Relaxed point defects in NiPt3Si4 (P21/m)

Each is one defect in a periodic cell, named by the atoms that it adds and removes. Nearby atoms may have rearranged, and its site needn't be the most stable one. Unless it was free, the lattice is the bulk crystal's, which may come from another functional.

One Ni vacancy (Ni11Pt36Si48), relaxed in r2SCAN:
95
Lattice="10.9507 0 0.0131 -16.4261 -10.6271 -0.0196 -43.7715 -21.2541 -11.8616" pbc="T T T"
Si -44.775 -27.465 -11.36
Si -50.239 -27.431 -11.386
Si -44.763 -23.933 -11.379
Si -39.299 -23.899 -11.354
Si -39.297 -20.369 -11.348
Si -33.81 -20.369 -11.341
Pt -51.996 -29.227 -10.696
Pt -46.523 -29.243 -10.688
Pt -46.521 -25.684 -10.69
Pt -41.046 -25.681 -10.684
Pt -41.047 -22.121 -10.681
Pt -35.57 -22.137 -10.676
Pt -43.772 -25.693 -9.978
Pt -38.297 -25.671 -9.971
Pt -32.824 -22.156 -9.996
Pt -38.3 -22.138 -9.961
Pt -32.824 -18.581 -9.996
Pt -27.349 -18.599 -9.947
Si -42.048 -23.902 -9.296
Si -36.56 -23.902 -9.281
Si -36.562 -20.369 -9.282
Si -31.097 -16.835 -9.283
Si -25.609 -16.835 -9.268
Si -31.248 -20.369 -9.229
Si -40.014 -22.135 -8.326
Si -34.458 -22.137 -8.271
Si -34.458 -18.6 -8.271
Si -29.064 -18.602 -8.313
Si -23.543 -15.06 -8.289
Si -29.019 -15.05 -8.296
Ni -38.295 -23.914 -7.731
Ni -43.758 -23.841 -7.719
Ni -38.298 -20.369 -7.719
Ni -32.807 -16.896 -7.706
Ni -27.344 -16.823 -7.718
Pt -35.532 -20.369 -7.094
Pt -30.131 -20.369 -7.094
Pt -30.073 -16.809 -7.078
Pt -24.6 -16.816 -7.066
Pt -24.598 -13.301 -7.071
Pt -19.124 -13.294 -7.06
Si -31.982 -22.053 -6.418
Si -31.982 -18.684 -6.418
Si -26.482 -18.593 -6.403
Si -21.018 -15.077 -6.402
Si -26.493 -15.033 -6.409
Si -21.007 -11.517 -6.397
Si -33.633 -20.369 -5.625
Si -28.248 -20.369 -5.472
Si -28.226 -16.841 -5.477
Si -22.751 -13.27 -5.471
Si -22.752 -16.823 -5.44
Si -17.277 -13.287 -5.433
Pt -30.131 -18.6 -4.809
Pt -24.629 -18.598 -4.798
Pt -24.643 -15.054 -4.794
Pt -19.168 -15.056 -4.787
Pt -19.154 -11.512 -4.791
Pt -13.705 -11.51 -4.789
Ni -16.429 -15.087 -4.141
Ni -21.904 -15.023 -4.148
Ni -16.422 -11.51 -4.113
Ni -10.955 -11.5 -4.136
Ni -10.955 -7.983 -4.136
Ni -5.471 -7.973 -4.1
Si -25.684 -16.835 -3.576
Si -20.242 -16.831 -3.586
Si -20.208 -13.275 -3.569
Si -14.766 -13.279 -3.579
Si -9.251 -9.741 -3.553
Si -14.736 -9.741 -3.543
Si -18.151 -15.066 -2.586
Si -23.627 -15.044 -2.593
Si -18.138 -11.511 -2.585
Si -12.68 -11.507 -2.582
Si -12.68 -7.976 -2.582
Si -7.187 -7.972 -2.572
Pt -21.897 -13.256 -1.903
Pt -16.425 -13.323 -1.896
Pt -16.426 -9.741 -1.887
Pt -10.944 -9.741 -1.887
Pt -10.946 -6.227 -1.89
Pt -5.475 -6.16 -1.883
Pt -13.682 -9.741 -1.19
Pt -8.2 -9.741 -1.178
Pt -8.206 -6.198 -1.191
Pt -2.727 -6.208 -1.184
Pt -2.73 -2.658 -1.185
Pt 2.748 -2.648 -1.178
Si -9.956 -7.978 -0.496
Si -4.496 -7.952 -0.504
Si -4.484 -4.41 -0.499
Si 0.991 -4.446 -0.493
Si 0.979 -0.904 -0.498
Si 6.47 -0.878 -0.476

One Pt vacancy (Ni12Pt35Si48), relaxed in r2SCAN:
95
Lattice="10.9507 0 0.0131 -16.4261 -10.6271 -0.0196 -43.7715 -21.2541 -11.8616" pbc="T T T"
Si -55.539 -30.996 -11.611
Si -50.263 -30.996 -11.398
Si -50.239 -27.474 -11.389
Si -44.764 -23.891 -11.382
Si -44.752 -27.469 -11.336
Si -39.277 -23.895 -11.33
Pt -52.024 -29.225 -10.731
Pt -46.509 -29.238 -10.698
Pt -46.522 -25.678 -10.689
Pt -41.047 -25.686 -10.682
Pt -41.034 -22.126 -10.692
Pt -35.598 -22.139 -10.711
Pt -38.3 -25.715 -9.986
Pt -43.775 -25.649 -9.993
Pt -32.834 -22.122 -9.979
Pt -32.834 -18.616 -9.979
Pt -38.304 -22.13 -9.911
Pt -27.353 -18.607 -9.898
Si -42.041 -23.893 -9.311
Si -36.603 -23.898 -9.311
Si -36.598 -20.369 -9.285
Si -31.09 -20.369 -9.288
Si -31.09 -16.844 -9.298
Si -25.652 -16.839 -9.298
Si -40.001 -22.131 -8.312
Si -34.52 -22.132 -8.325
Si -34.52 -18.605 -8.325
Si -29.051 -18.606 -8.299
Si -23.564 -15.066 -8.306
Si -29.04 -15.044 -8.313
Ni -38.295 -23.961 -7.725
Ni -43.77 -23.882 -7.743
Ni -38.3 -20.369 -7.677
Ni -32.82 -20.369 -7.711
Ni -32.819 -16.855 -7.73
Ni -27.345 -16.776 -7.711
Pt -35.554 -20.369 -7.097
Pt -30.089 -20.369 -7.062
Pt -30.08 -16.821 -7.082
Pt -24.61 -16.84 -7.085
Pt -24.605 -13.289 -7.075
Pt -19.135 -13.27 -7.079
Si -31.962 -18.602 -6.391
Si -26.499 -18.573 -6.405
Si -21.015 -15.081 -6.394
Si -26.49 -15.029 -6.401
Si -21.024 -11.537 -6.398
Si -15.536 -11.508 -6.372
Si -28.224 -16.796 -5.481
Si -22.775 -16.838 -5.458
Si -22.749 -13.314 -5.474
Si -17.3 -13.272 -5.451
Si -17.303 -9.741 -5.429
Si -11.801 -9.741 -5.393
Pt -30.108 -18.603 -4.793
Pt -24.657 -18.645 -4.793
Pt -24.644 -15.066 -4.793
Pt -19.168 -15.044 -4.786
Pt -19.181 -11.465 -4.786
Pt -13.682 -11.507 -4.774
Ni -10.941 -11.548 -4.163
Ni -10.941 -7.935 -4.163
Ni -21.893 -15.064 -4.134
Ni -16.418 -15.046 -4.127
Ni -16.427 -11.515 -4.127
Ni -5.476 -7.968 -4.114
Si -25.679 -16.855 -3.561
Si -20.203 -13.255 -3.554
Si -20.174 -16.832 -3.536
Si -14.699 -13.278 -3.529
Si -14.729 -9.741 -3.54
Si -9.485 -9.741 -3.455
Si -18.117 -15.072 -2.576
Si -23.592 -15.038 -2.583
Si -18.166 -11.522 -2.59
Si -12.629 -11.485 -2.558
Si -12.629 -7.998 -2.558
Si -7.216 -7.961 -2.577
Pt -16.417 -13.292 -1.9
Pt -21.881 -13.138 -1.868
Pt -16.423 -9.741 -1.873
Pt -10.93 -6.345 -1.855
Pt -5.467 -6.191 -1.887
Pt -8.268 -9.741 -1.256
Pt -13.604 -9.741 -1.237
Pt -8.195 -6.158 -1.194
Pt -2.711 -6.175 -1.169
Pt -2.72 -2.698 -1.187
Pt 2.765 -2.681 -1.163
Si -15.42 -11.515 -0.52
Si -10.023 -11.307 -0.536
Si -10.023 -8.176 -0.536
Si -4.469 -7.968 -0.507
Si 0.981 -4.466 -0.512
Si -4.495 -4.389 -0.519

One Si vacancy (Ni12Pt36Si47), relaxed in r2SCAN:
95
Lattice="10.9507 0 0.0131 -16.4261 -10.6271 -0.0196 -43.7715 -21.2541 -11.8616" pbc="T T T"
Si -50.244 -30.996 -11.399
Si -50.235 -27.463 -11.38
Si -44.757 -27.519 -11.351
Si -44.759 -23.901 -11.374
Si -39.281 -23.845 -11.345
Pt -52.001 -29.227 -10.717
Pt -46.5 -29.198 -10.673
Pt -46.525 -25.676 -10.69
Pt -41.049 -25.688 -10.684
Pt -41.025 -22.166 -10.667
Pt -35.575 -22.137 -10.697
Pt -43.78 -25.7 -9.994
Pt -38.305 -25.664 -9.987
Pt -38.252 -22.14 -9.954
Pt -32.829 -22.127 -9.981
Pt -32.829 -18.61 -9.981
Pt -27.301 -18.597 -9.941
Si -42.049 -23.898 -9.308
Si -36.602 -23.901 -9.297
Si -36.613 -20.369 -9.316
Si -31.046 -20.369 -9.329
Si -31.098 -16.839 -9.295
Si -25.651 -16.836 -9.284
Si -39.999 -22.123 -8.372
Si -29.048 -18.614 -8.359
Si -34.522 -22.134 -8.333
Si -34.522 -18.603 -8.333
Si -29.041 -15.06 -8.309
Si -23.566 -15.05 -8.303
Ni -38.3 -23.956 -7.701
Ni -43.767 -23.897 -7.747
Ni -38.306 -20.369 -7.728
Ni -32.799 -20.369 -7.745
Ni -32.817 -16.84 -7.734
Ni -27.349 -16.781 -7.688
Pt -35.563 -20.369 -7.102
Pt -30.077 -20.369 -7.078
Pt -30.074 -16.841 -7.08
Pt -24.602 -16.83 -7.08
Pt -24.599 -13.269 -7.073
Pt -19.127 -13.28 -7.074
Si -31.951 -18.608 -6.411
Si -26.494 -18.584 -6.419
Si -21.012 -15.083 -6.388
Si -26.487 -15.027 -6.394
Si -21.019 -11.526 -6.412
Si -15.525 -11.502 -6.391
Si -33.713 -20.369 -5.493
Si -28.231 -20.369 -5.465
Si -28.232 -16.806 -5.465
Si -22.757 -16.84 -5.467
Si -22.757 -13.304 -5.458
Si -17.281 -13.27 -5.46
Pt -30.112 -18.606 -4.788
Pt -24.643 -18.597 -4.81
Pt -24.639 -15.052 -4.795
Pt -19.163 -15.058 -4.789
Pt -19.168 -11.513 -4.803
Pt -13.686 -11.504 -4.769
Ni -10.948 -11.539 -4.155
Ni -10.948 -7.944 -4.155
Ni -21.899 -15.08 -4.139
Ni -16.423 -15.03 -4.132
Ni -16.426 -11.502 -4.143
Ni -5.476 -7.981 -4.13
Si -25.686 -16.826 -3.567
Si -20.196 -16.835 -3.552
Si -20.21 -13.284 -3.56
Si -9.275 -9.741 -3.565
Si -14.721 -13.275 -3.545
Si -14.685 -9.741 -3.493
Si -23.621 -15.061 -2.578
Si -18.146 -15.049 -2.572
Si -18.16 -11.507 -2.588
Si -7.209 -7.976 -2.575
Si -12.634 -11.483 -2.546
Si -12.634 -8 -2.546
Pt -21.89 -13.296 -1.893
Pt -16.418 -13.265 -1.89
Pt -16.453 -9.741 -1.917
Pt -10.929 -9.741 -1.919
Pt -10.939 -6.187 -1.88
Pt -5.467 -6.218 -1.877
Pt -13.657 -9.741 -1.212
Pt -8.221 -9.741 -1.194
Pt -8.21 -6.209 -1.189
Pt -2.71 -6.212 -1.177
Pt -2.735 -2.647 -1.182
Pt 2.766 -2.644 -1.17
Si -15.398 -11.477 -0.51
Si -10.075 -8.041 -0.45
Si -4.447 -8.006 -0.497
Si -4.484 -4.435 -0.501
Si 0.991 -4.421 -0.495
Si 6.351 -0.815 -0.431
